Relaxed structures: P-62m Yb3Si5(10-10) on P63/mmc C(0001)

3 cells of Yb3Si5(10-10) on 16 of C(0001), with [0001] along [1-100]; the film is strained by +1.3% and −4.4% in the plane and −0.1% along its normal. The learned potential PET-MAD placed the film on the substrate, for up to three pairs of terminations. DFT then relaxed up to 6 Å on each side of the interface, with the rest of the substrate held and the rest of the film rigid, and the same atoms of each slab alone.

The strained slab of P-62m Yb3Si5(10-10) alone (30 Si and 18 Yb atoms), relaxed in r2SCAN+rVV10:
48
Lattice="0 4.2539 0 -19.648 0 0 0 0 24" pbc="T T F"
Si -16.274 1.287 7.265
Si -9.725 1.287 7.265
Si -3.176 1.287 7.265
Yb -14.226 3.414 7.362
Yb -7.677 3.414 7.362
Yb -1.128 3.413 7.362
Si -19.34 1.286 8.928
Si -12.791 1.287 8.928
Si -6.241 1.286 8.928
Yb -17.228 3.414 9.234
Yb -10.679 3.414 9.234
Yb -4.13 3.413 9.235
Si -15.136 1.287 9.27
Si -8.587 1.287 9.27
Si -2.038 1.286 9.27
Yb -13.892 3.413 10.981
Yb -7.342 3.413 10.981
Yb -0.793 3.413 10.981
Si -18.298 1.286 11.113
Si -11.748 1.286 11.113
Si -5.199 1.286 11.113
Si -15.928 1.287 11.522
Si -9.379 1.287 11.522
Si -2.83 1.287 11.523
Si -13.252 1.285 12.997
Si -6.703 1.285 12.997
Si -0.154 1.285 12.997
Yb -17.343 3.414 12.994
Yb -10.793 3.414 12.994
Yb -4.244 3.414 12.994
Si -16.162 1.287 14.907
Si -9.612 1.287 14.907
Si -3.063 1.287 14.907
Si -18.476 1.292 14.97
Si -11.927 1.292 14.97
Si -5.378 1.292 14.97
Yb -14.096 3.414 15.049
Yb -7.546 3.414 15.049
Yb -0.997 3.414 15.049
Si -19.523 1.287 17.054
Si -15.262 1.291 17.059
Si -12.974 1.287 17.054
Si -8.713 1.291 17.059
Si -6.424 1.287 17.054
Si -2.164 1.291 17.059
Yb -17.378 3.415 17.099
Yb -10.828 3.415 17.099
Yb -4.279 3.415 17.099

The strained slab of P-62m Yb3Si5(10-10) alone (30 Si and 18 Yb atoms), relaxed in r2SCAN+rVV10:
48
Lattice="0 4.2539 0 -19.648 0 0 0 0 24" pbc="T T F"
Si -18.916 1.368 7.028
Si -12.366 1.368 7.028
Si -5.817 1.368 7.029
Si -14.694 1.369 7.121
Si -8.145 1.369 7.121
Si -1.596 1.369 7.121
Yb -16.773 3.495 7.21
Yb -10.224 3.495 7.21
Yb -3.675 3.495 7.211
Yb -13.488 3.495 8.985
Yb -6.939 3.495 8.986
Yb -0.389 3.495 8.985
Si -17.895 1.369 9.142
Si -11.346 1.369 9.142
Si -4.797 1.369 9.142
Si -15.539 1.368 9.356
Si -8.989 1.368 9.356
Si -2.44 1.368 9.356
Si -19.314 1.367 11.039
Si -12.765 1.367 11.039
Si -6.216 1.367 11.039
Yb -16.891 3.496 11.083
Yb -10.342 3.496 11.083
Yb -3.792 3.496 11.083
Si -15.629 1.377 12.858
Si -9.08 1.377 12.858
Si -2.531 1.377 12.858
Si -17.925 1.367 12.974
Si -11.376 1.367 12.974
Si -4.827 1.367 12.974
Yb -13.542 3.493 13.027
Yb -6.993 3.493 13.027
Yb -0.443 3.493 13.027
Si -14.738 1.365 15.031
Si -8.188 1.365 15.031
Si -1.639 1.365 15.031
Si -18.977 1.373 15.074
Si -12.427 1.373 15.074
Si -5.878 1.373 15.074
Yb -16.849 3.498 15.055
Yb -10.299 3.498 15.055
Yb -3.75 3.498 15.055
Yb -13.591 3.495 16.962
Yb -7.042 3.495 16.962
Yb -0.493 3.495 16.962
Si -15.708 1.368 17.099
Si -9.158 1.368 17.099
Si -2.609 1.368 17.099
